Relaxed crystal structures

RbAl3P6O20 (C2221), relaxed in r2SCAN:
{"group": "C222_1", "cell": {"a": 9.906, "b": 12.929, "c": 11.961}, "sites": [["Rb", "4a", 0.023, 0, 0], ["Al", "4a", 0.6326, 0, 0], ["Al", "4b", 0, 0.207, 0.25], ["Al", "4b", 0, 0.748, 0.25], ["P", "8c", 0.0531, 0.294, 0.4889], ["P", "8c", 0.2299, 0.3643, 0.3175], ["P", "8c", 0.2361, 0.4318, 0.7768], ["O", "8c", 0.0114, 0.2108, 0.4076], ["O", "8c", 0.0349, 0.3903, 0.0164], ["O", "8c", 0.0738, 0.2525, 0.6041], ["O", "8c", 0.1216, 0.1452, 0.7975], ["O", "8c", 0.1271, 0.3529, 0.7862], ["O", "8c", 0.128, 0.1028, 0.2378], ["O", "8c", 0.1363, 0.3079, 0.242], ["O", "8c", 0.19, 0.484, 0.3161], ["O", "8c", 0.2004, 0.3352, 0.445], ["O", "8c", 0.2461, 0.4916, 0.8878]]}

RbZr2(PO4)3 (R-3c), relaxed in r2SCAN:
{"group": "R-3c", "cell": {"a": 8.706, "c": 24.533}, "sites": [["Rb", "6b", 0, 0, 0], ["Zr", "12c", 0, 0, 0.1511], ["P", "18e", 0.2848, 0, 0.25], ["O", "36f", 0.1594, -0.0549, 0.2009], ["O", "36f", 0.2017, 0.1755, 0.0996]]}

RbTi2(PO4)3 (R-3c), relaxed in r2SCAN:
{"group": "R-3c", "cell": {"a": 8.335, "c": 23.659}, "sites": [["Rb", "6b", 0, 0, 0], ["Ti", "12c", 0, 0, 0.1511], ["P", "18e", 0.2794, 0, 0.25], ["O", "36f", 0.1464, -0.0657, 0.1995], ["O", "36f", 0.2011, 0.1697, 0.102]]}

RbSn2(PO4)3 (R-3), relaxed in r2SCAN:
{"group": "R-3", "cell": {"a": 8.334, "c": 24.118}, "sites": [["Rb", "3a", 0, 0, 0], ["Rb", "3b", 0, 0, 0.5], ["Sn", "6c", 0, 0, 0.1493], ["Sn", "6c", 0, 0, 0.3443], ["P", "18f", 0.2876, -0.0017, 0.2505], ["O", "18f", 0.1777, -0.0397, 0.1965], ["O", "18f", 0.2302, 0.0896, 0.2959], ["O", "18f", 0.1738, 0.2033, 0.0956], ["O", "18f", 0.074, -0.1446, 0.3964]]}

RbSn2(PO4)3 (R-3c), relaxed in r2SCAN:
{"group": "R-3c", "cell": {"a": 8.481, "c": 24.176}, "sites": [["Rb", "6b", 0, 0, 0], ["Sn", "12c", 0, 0, 0.1534], ["P", "18e", 0.2862, 0, 0.25], ["O", "36f", 0.1543, -0.0678, 0.2007], ["O", "36f", 0.1973, 0.1717, 0.1003]]}

RbTh2(PO4)3 (R-3c), relaxed in r2SCAN:
{"group": "R-3c", "cell": {"a": 9.276, "c": 25.903}, "sites": [["Rb", "6b", 0, 0, 0], ["Th", "12c", 0, 0, 0.1513], ["P", "18e", 0.2938, 0, 0.25], ["O", "36f", 0.1813, -0.0363, 0.2025], ["O", "36f", 0.2012, 0.1812, 0.0944]]}

RbHf2(PO4)3 (R-3c), relaxed in r2SCAN:
{"group": "R-3c", "cell": {"a": 8.658, "c": 24.417}, "sites": [["Rb", "6b", 0, 0, 0], ["Hf", "12c", 0, 0, 0.1513], ["P", "18e", 0.2847, 0, 0.25], ["O", "36f", 0.1582, -0.0563, 0.2008], ["O", "36f", 0.2011, 0.175, 0.0999]]}

RbTaWO6 (P41), relaxed in r2SCAN:
{"group": "P4_1", "cell": {"a": 7.309, "c": 10.464}, "sites": [["Rb", "4a", 0.2362, 0.2508, 0.38], ["W", "4a", 1.002, 0.2528, -0.0129], ["Ta", "4a", 0.5127, 0.2534, -0.0184], ["O", "4a", 0.7627, 0.2397, 0.9133], ["O", "4a", 0.2513, 0.2436, 0.0315], ["O", "4a", 0.9443, 0.4391, 0.0959], ["O", "4a", 0.0619, 0.4278, 0.8515], ["O", "4a", 0.9304, 0.9419, 0.3522], ["O", "4a", 0.5523, 0.569, 0.3432]]}

RbNbWO6 (P41), relaxed in r2SCAN:
{"group": "P4_1", "cell": {"a": 7.303, "c": 10.608}, "sites": [["Rb", "4a", 0.2393, 0.2516, 0.38], ["W", "4a", 0.9961, 0.2526, -0.0204], ["Nb", "4a", 0.5119, 0.2538, -0.0217], ["O", "4a", 0.7624, 0.2413, 0.9032], ["O", "4a", 0.2499, 0.2436, 0.0157], ["O", "4a", 0.9456, 0.4404, 0.0834], ["O", "4a", 0.0619, 0.4278, 0.8396], ["O", "4a", 0.9324, 0.943, 0.3395], ["O", "4a", 0.5514, 0.5677, 0.3322]]}

RbNbMoO6 (P41), relaxed in r2SCAN:
{"group": "P4_1", "cell": {"a": 7.273, "c": 10.806}, "sites": [["Rb", "4a", 0.2389, 0.2512, 0.38], ["Mo", "4a", 0.9991, 0.2577, -0.0227], ["Nb", "4a", 0.5202, 0.2565, -0.0299], ["O", "4a", 0.7701, 0.243, 0.8952], ["O", "4a", 0.2534, 0.2485, -0.0013], ["O", "4a", 0.95, 0.4477, 0.0736], ["O", "4a", 0.065, 0.4294, 0.8279], ["O", "4a", 0.9268, 0.9513, 0.3297], ["O", "4a", 0.5441, 0.5709, 0.3184]]}

RbTaMoO6 (P41), relaxed in r2SCAN:
{"group": "P4_1", "cell": {"a": 7.279, "c": 10.657}, "sites": [["Rb", "4a", 0.2341, 0.2519, 0.38], ["Mo", "4a", 0.0031, 0.259, -0.0168], ["Ta", "4a", 0.5216, 0.2563, -0.0276], ["O", "4a", 0.7702, 0.242, 0.9016], ["O", "4a", 0.2552, 0.2486, 0.0108], ["O", "4a", 0.9484, 0.4479, 0.0827], ["O", "4a", 0.0652, 0.4282, 0.8366], ["O", "4a", 0.9243, 0.9503, 0.3382], ["O", "4a", 0.5442, 0.573, 0.326]]}

RbNbWO6 (Cc), relaxed in r2SCAN:
{"group": "Ia", "cell": {"a": 7.505, "b": 10.239, "c": 7.353, "beta": 90.64}, "sites": [["Rb", "4a", 0.293, 0.6167, 0.957], ["W", "4a", 0.0028, -0.0056, 0.9468], ["Nb", "4a", 0.2281, 0.2334, 0.2204], ["O", "4a", 0.2238, 0.932, -0.0457], ["O", "4a", 0.2147, 0.3169, -0.0341], ["O", "4a", 0.0343, 0.1188, 0.1414], ["O", "4a", 0.033, 0.1237, 0.7792], ["O", "4a", 0.4077, 0.1174, 0.145], ["O", "4a", 0.4044, 0.124, 0.7828]]}

RbNbWO6 (P2), relaxed in r2SCAN:
{"group": "P2", "cell": {"a": 12.465, "b": 4.023, "c": 12.406, "beta": 89.68}, "sites": [["Rb", "1a", 0, 0.02, 0], ["Rb", "2e", 0.1729, 0.0275, 0.6756], ["Rb", "2e", 0.6714, 0.0165, 0.8261], ["W", "1b", 0, 0.5634, 0.5], ["Nb", "1c", 0.5, 0.5388, 0], ["Nb", "2e", 0.0829, 0.537, 0.2141], ["W", "2e", 0.7857, 0.5534, 0.0774], ["W", "2e", 0.432, 0.5563, 0.7069], ["Nb", "2e", 0.7078, 0.5452, 0.5664], ["O", "1b", 0, 0.0002, 0.5], ["O", "1c", 0.5, -0.0121, 0], ["O", "2e", 0.0743, -0.0081, 0.2095], ["O", "2e", 0.7854, -0.0055, 0.0755], ["O", "2e", 0.4263, -0.0071, 0.7097], ["O", "2e", 0.7039, -0.0082, 0.57], ["O", "2e", 0.3431, 0.486, 0.0013], ["O", "2e", 0.9998, 0.493, 0.3497], ["O", "2e", 0.1503, 0.4974, 0.5005], ["O", "2e", 0.498, 0.4875, 0.8409], ["O", "2e", 0.1458, 0.5012, 0.0672], ["O", "2e", 0.919, 0.4979, 0.1426], ["O", "2e", 0.3501, 0.4887, 0.5823], ["O", "2e", 0.5633, 0.4986, 0.64], ["O", "2e", 0.2935, 0.5042, 0.7935], ["O", "2e", 0.7866, 0.5014, 0.7081]]}

RbNbMoO6 (P2), relaxed in r2SCAN:
{"group": "P2", "cell": {"a": 12.482, "b": 4.074, "c": 12.373, "beta": 90.7}, "sites": [["Rb", "1a", 0, 0.02, 0], ["Rb", "2e", 0.1726, 0.0298, 0.6754], ["Rb", "2e", 0.6757, 0.0144, 0.8279], ["Mo", "1b", 0, 0.5721, 0.5], ["Nb", "1c", 0.5, 0.5332, 0], ["Nb", "2e", 0.0801, 0.5401, 0.2109], ["Mo", "2e", 0.7832, 0.5615, 0.0813], ["Mo", "2e", 0.4389, 0.5579, 0.7021], ["Nb", "2e", 0.714, 0.5452, 0.5661], ["O", "1b", 0, -0.0052, 0.5], ["O", "1c", 0.5, -0.0251, 0], ["O", "2e", 0.072, -0.0133, 0.2124], ["O", "2e", 0.7855, -0.0118, 0.0739], ["O", "2e", 0.4306, -0.02, 0.7083], ["O", "2e", 0.7047, -0.0148, 0.5665], ["O", "2e", 0.3423, 0.4822, 0.0034], ["O", "2e", 1.0005, 0.489, 0.3519], ["O", "2e", 0.1506, 0.4976, 0.504], ["O", "2e", 0.4946, 0.4726, 0.8406], ["O", "2e", 0.1445, 0.4999, 0.0725], ["O", "2e", 0.9198, 0.4959, 0.1406], ["O", "2e", 0.3497, 0.4757, 0.5862], ["O", "2e", 0.5652, 0.4958, 0.6375], ["O", "2e", 0.2897, 0.5081, 0.7952], ["O", "2e", 0.7869, 0.4965, 0.7053]]}
